Relaxed crystal structures

ZrNbSb (P4/nmm), relaxed in PBE:
{"group": "P4/nmm", "origin": 2, "cell": {"a": 4.04, "c": 7.783}, "sites": [["Nb", "2a", 0.75, 0.25, 0], ["Zr", "2c", 0.25, 0.25, 0.3549], ["Sb", "2c", 0.25, 0.25, 0.7311]]}

NiPdSb (P4/nmm), relaxed in PBE:
{"group": "P4/nmm", "origin": 2, "cell": {"a": 4.002, "c": 6.263}, "sites": [["Ni", "2a", 0.75, 0.25, 0], ["Pd", "2c", 0.25, 0.25, 0.3027], ["Sb", "2c", 0.25, 0.25, 0.7347]]}
